Relaxed crystal structures

Ru5Al6 (Immm), relaxed in r2SCAN:
{"group": "Immm", "cell": {"a": 4.177, "b": 6.014, "c": 12.475}, "sites": [["Ru", "2a", 0, 0, 0], ["Ru", "4i", 0, 0, 0.3388], ["Ru", "4j", 0.5, 0, 0.1669], ["Al", "4h", 0, 0.2546, 0.5], ["Al", "8l", 0, 0.2482, 0.1668]]}

Ru9Al7 (Pm-3m), relaxed in r2SCAN:
{"group": "Pm-3m", "cell": {"a": 5.984}, "sites": [["Ru", "1a", 0, 0, 0], ["Ru", "8g", 0.2511, 0.2511, 0.2511], ["Al", "1b", 0.5, 0.5, 0.5], ["Al", "3c", 0, 0.5, 0.5], ["Al", "3d", 0.5, 0, 0]]}

Ru9Al7 (Pm-3m), relaxed in PBEsol:
{"group": "Pm-3m", "cell": {"a": 5.96}, "sites": [["Ru", "1a", 0, 0, 0], ["Ru", "8g", 0.2513, 0.2513, 0.2513], ["Al", "1b", 0.5, 0.5, 0.5], ["Al", "3c", 0, 0.5, 0.5], ["Al", "3d", 0.5, 0, 0]]}

Ru5Al3 (Im-3m), relaxed in r2SCAN:
{"group": "Im-3m", "cell": {"a": 6.009}, "sites": [["Ru", "2a", 0, 0, 0], ["Ru", "8c", 0.25, 0.25, 0.25], ["Al", "6b", 0, 0.5, 0.5]]}

Ru4Al3 (R-3), relaxed in r2SCAN:
{"group": "R-3", "cell": {"a": 11.209, "c": 5.181}, "sites": [["Ru", "3a", 0, 0, 0], ["Ru", "3b", 0, 0, 0.5], ["Ru", "18f", 0.1418, 0.4271, 0.498], ["Al", "18f", 0.1454, 0.4291, -0.0034]]}

Ru2Al3 (I4/mmm), relaxed in r2SCAN:
{"group": "I4/mmm", "cell": {"a": 3.077, "c": 14.284}, "sites": [["Al", "2a", 0, 0, 0], ["Al", "4e", 0, 0, 0.1939], ["Ru", "4e", 0, 0, 0.3942]]}
